Relaxed structures: I41/amd YSi2(103) on R-3m KSmS2(10-14)

4 cells of YSi2(103) on 4 of KSmS2(10-14), with [3-1-1] along [3-2-1-1]; the film is strained by +1.1% and −4.8% in the plane and +2.6% along its normal. The learned potential PET-MAD placed the film on the substrate, for up to three pairs of terminations. DFT then relaxed up to 6 Å on each side of the interface, with the rest of the substrate held and the rest of the film rigid, and the same atoms of each slab alone.

The interface (28 K, 56 S, 64 Si, 28 Sm and 32 Y atoms), relaxed in r2SCAN+rVV10:
208
Lattice="4.1143 8.6984 0 -12.343 8.6984 0 0 0 46.08" pbc="T T F"
K -4.11 5.795 7.121
K 0.004 5.795 7.121
S -10.284 8.332 7.098
S -6.169 8.332 7.098
S -2.055 8.332 7.098
S 2.059 8.332 7.098
K -8.225 14.493 7.121
K -4.11 14.493 7.121
S -2.057 3.274 7.445
S -10.286 11.972 7.445
S -6.171 11.972 7.445
S -2.057 11.972 7.445
Sm 0 1.358 7.471
Sm -8.228 10.056 7.471
Sm -4.114 10.056 7.471
Sm 0 10.056 7.471
S -0.001 1.486 10.103
S -8.229 10.185 10.103
S -4.115 10.185 10.103
S -0.001 10.185 10.103
Sm -2.058 3.388 10.186
K -10.286 7.685 10.176
K -6.171 7.685 10.176
K -2.057 7.685 10.176
K 2.057 7.685 10.176
Sm -10.287 12.086 10.186
Sm -6.172 12.086 10.186
Sm -2.058 12.086 10.186
S -4.116 5.24 10.367
S -0.002 5.24 10.367
S -8.23 13.938 10.367
S -4.116 13.938 10.367
S -2.057 3.343 12.949
S -10.286 12.041 12.949
S -6.171 12.041 12.949
S -2.057 12.041 12.949
K 0 0.914 13.115
Sm -4.114 5.263 13.115
Sm 0 5.263 13.115
K -8.229 9.612 13.115
K -4.114 9.612 13.115
K 0 9.612 13.115
Sm -8.229 13.962 13.115
Sm -4.114 13.962 13.115
S -6.171 7.184 13.28
S -2.057 7.184 13.28
S 2.057 7.184 13.28
S -6.171 15.882 13.28
S -4.114 5.289 15.934
S 0 5.289 15.934
S -8.229 13.987 15.934
S -4.114 13.987 15.934
K -2.057 2.86 16.099
Sm -6.171 7.209 16.099
Sm -2.057 7.209 16.099
Sm 2.057 7.209 16.099
K -10.286 11.559 16.099
K -6.171 11.559 16.099
K -2.057 11.559 16.099
Sm -6.172 15.908 16.099
S 0 0.431 16.265
S -8.229 9.13 16.265
S -4.114 9.13 16.265
S 0 9.13 16.265
S -6.172 7.235 18.919
S -2.057 7.235 18.919
S 2.057 7.235 18.919
S -6.171 15.933 18.919
Sm 0 0.457 19.084
K -4.114 4.806 19.084
K 0 4.806 19.084
Sm -8.229 9.155 19.084
Sm -4.114 9.155 19.084
Sm 0 9.155 19.084
K -8.229 13.505 19.084
K -4.114 13.505 19.084
S -2.057 2.377 19.25
S -10.286 11.076 19.25
S -6.171 11.076 19.25
S -2.057 11.076 19.25
S 0.008 0.44 21.91
K 2.069 6.72 21.914
S -8.236 9.122 21.899
S -4.095 9.131 21.869
S -0.001 9.146 21.898
Sm -6.153 11.061 21.998
Sm -2.054 2.343 22.06
K -6.197 6.718 22.106
K -2.035 6.718 22.091
Sm -10.276 11.027 22.073
Sm -2.051 11.074 22.065
S 0.012 4.284 22.21
S -8.22 12.968 22.163
K -6.176 15.399 22.156
S -4.114 4.312 22.262
S -4.112 12.979 22.32
S -6.213 10.894 24.698
S -2.027 2.384 24.822
S 2.131 6.196 24.806
S -2.014 11.037 24.838
Sm 0.007 4.283 24.944
K -4.06 8.621 24.923
S -10.284 11.057 24.925
Sm -8.153 12.887 24.93
Sm -4.075 4.19 25.041
K -8.318 8.524 25.131
K 0.043 8.66 25.13
Sm -4.153 12.774 25.148
S -2.08 6.108 25.346
K -8.19 17.325 25.282
S -6.221 6.176 25.482
S -6.094 14.64 25.47
Si 1.613 6.217 27.009
Si -5.66 11.086 27.395
Si -7.008 5.837 27.634
Si -2.327 9.075 27.677
Si -8.853 13.499 27.683
Si -4.094 3.597 28.102
Y -2.153 6.232 28.128
Si -10.231 8.024 28.11
Si -1.028 1.431 28.185
Y -6.01 13.813 28.445
Y -5.204 8.423 28.47
Y -8.399 10.568 28.454
Y 0.871 3.926 28.574
Si -8.07 7.573 28.893
Si -1.955 3.39 28.982
Si -5.094 5.508 28.978
Y -2.845 11.63 28.998
Si -11.243 9.834 29.063
Y 3.361 7.352 29.174
Y 0.245 9.513 29.178
Si 0.409 6.569 29.635
Si -5.784 10.942 29.785
Si -2.645 8.687 29.898
Si -8.844 13.069 29.911
Si -0.943 4.819 30.601
Si -3.987 6.889 30.599
Si -7.081 9.086 30.569
Si -10.159 11.237 30.653
Si -4.634 12.438 31.171
Si 1.472 7.927 31.316
Si -7.682 14.541 31.308
Y -0.705 1.881 31.419
Y -3.803 4.035 31.385
Y -6.833 6.259 31.442
Y -9.921 8.393 31.403
Si -1.58 10.191 31.355
Y 1.727 5.143 32.169
Y -1.324 7.337 32.2
Si 3.636 7.734 32.183
Y -4.434 9.531 32.156
Si 0.59 9.892 32.177
Y -7.493 11.698 32.176
Si -2.546 12.114 32.183
Si -5.561 14.289 32.183
Si -1.127 4.434 32.915
Si -4.213 6.608 32.915
Si -7.298 8.783 32.915
Si -10.384 10.957 32.915
Si -2.453 2.68 33.727
Si -5.539 4.855 33.727
Si -8.624 7.029 33.727
Si -11.71 9.204 33.727
Si -0.038 5.882 34.427
Si -3.124 8.056 34.427
Y 1.873 8.466 34.44
Si -6.21 10.231 34.427
Y -1.213 10.641 34.44
Si -9.296 12.405 34.427
Y -4.299 12.816 34.44
Y -7.385 14.99 34.44
Y 0.207 3.066 35.244
Y -2.879 5.241 35.244
Y -5.965 7.415 35.244
Y -9.051 9.59 35.244
Si 2.109 5.635 35.264
Si -0.977 7.809 35.264
Si -4.062 9.984 35.264
Si -7.148 12.159 35.264
Si -2.673 2.333 36.004
Si -5.759 4.508 36.004
Si -8.844 6.682 36.004
Si -11.93 8.857 36.004
Si 3.189 7.038 36.802
Si 0.104 9.213 36.802
Si -2.982 11.387 36.802
Si -6.068 13.562 36.802
Si -1.632 3.739 37.608
Si -4.718 5.914 37.608
Y 0.29 6.303 37.577
Si -7.804 8.088 37.608
Y -2.795 8.477 37.577
Si -10.889 10.263 37.608
Y -5.881 10.652 37.577
Y -8.967 12.826 37.577
Y 2.689 9.539 38.235
Y -0.397 11.713 38.235
Y -3.483 13.888 38.235
Y -6.569 16.063 38.235
Si 0.482 3.444 38.533
Si -2.604 5.619 38.533
Si -5.69 7.793 38.533
Si -8.776 9.968 38.533
Si 2.97 6.723 39.07
Si -0.116 8.898 39.07
Si -3.202 11.072 39.07
Si -6.287 13.247 39.07

The strained slab of I41/amd YSi2(103) alone (64 Si and 32 Y atoms), relaxed in r2SCAN+rVV10:
96
Lattice="4.1143 8.6984 0 -12.343 8.6984 0 0 0 25.6" pbc="T T F"
Si 0.649 6.826 7.083
Si -2.436 9 7.083
Si -5.522 11.175 7.083
Si -8.608 13.35 7.083
Si -1.004 1.381 7.589
Si -4.09 3.556 7.589
Si -7.175 5.73 7.589
Si -10.261 7.905 7.589
Y 0.931 4.022 7.925
Y -2.155 6.197 7.925
Y -5.24 8.371 7.925
Y -8.326 10.546 7.925
Si -1.945 3.305 8.426
Si -5.031 5.48 8.426
Si -8.117 7.654 8.426
Si -11.202 9.829 8.426
Y 3.334 7.244 8.562
Y 0.248 9.418 8.562
Y -2.838 11.593 8.562
Y -5.924 13.768 8.562
Si 0.416 6.487 9.332
Si -2.67 8.662 9.332
Si -5.756 10.836 9.332
Si -8.842 13.011 9.332
Si -0.937 4.666 10.099
Si -4.022 6.84 10.099
Si -7.108 9.015 10.099
Si -10.194 11.189 10.099
Si 1.502 7.911 10.842
Si -1.584 10.086 10.842
Si -4.67 12.261 10.842
Si -7.756 14.435 10.842
Y -0.699 1.808 10.873
Y -3.785 3.983 10.873
Y -6.871 6.157 10.873
Y -9.957 8.332 10.873
Y 1.736 5.085 11.683
Y -1.35 7.26 11.683
Y -4.435 9.434 11.683
Si 0.581 9.862 11.66
Y -7.521 11.609 11.683
Si -2.505 12.037 11.66
Si -5.591 14.211 11.66
Si -8.676 16.386 11.66
Si -1.129 4.365 12.403
Si -4.215 6.54 12.403
Si -7.301 8.714 12.403
Si -10.386 10.889 12.403
Si -2.455 2.612 13.215
Si -5.541 4.786 13.215
Si -8.627 6.961 13.215
Si -11.712 9.135 13.215
Si -0.041 5.813 13.915
Si -3.126 7.988 13.915
Y 1.87 8.398 13.928
Si -6.212 10.162 13.915
Y -1.215 10.572 13.928
Si -9.298 12.337 13.915
Y -4.301 12.747 13.928
Y -7.387 14.922 13.928
Y 0.204 2.998 14.732
Y -2.881 5.172 14.732
Y -5.967 7.347 14.732
Y -9.053 9.521 14.732
Si 2.107 5.566 14.752
Si -0.979 7.741 14.752
Si -4.065 9.915 14.752
Si -7.15 12.09 14.752
Si -2.675 2.265 15.492
Si -5.761 4.439 15.492
Si -8.847 6.614 15.492
Si -11.932 8.789 15.492
Si 3.187 6.97 16.29
Si 0.102 9.144 16.29
Si -2.984 11.319 16.29
Si -6.07 13.493 16.29
Si -1.634 3.671 17.096
Si -4.72 5.845 17.096
Y 0.288 6.234 17.065
Si -7.806 8.02 17.096
Y -2.798 8.409 17.065
Si -10.891 10.194 17.096
Y -5.883 10.583 17.065
Y -8.969 12.758 17.065
Y 2.686 9.47 17.723
Y -0.399 11.645 17.723
Y -3.485 13.82 17.723
Y -6.571 15.994 17.723
Si 0.479 3.376 18.021
Si -2.606 5.55 18.021
Si -5.692 7.725 18.021
Si -8.778 9.9 18.021
Si 2.968 6.655 18.558
Si -0.118 8.829 18.558
Si -3.204 11.004 18.558
Si -6.29 13.178 18.558
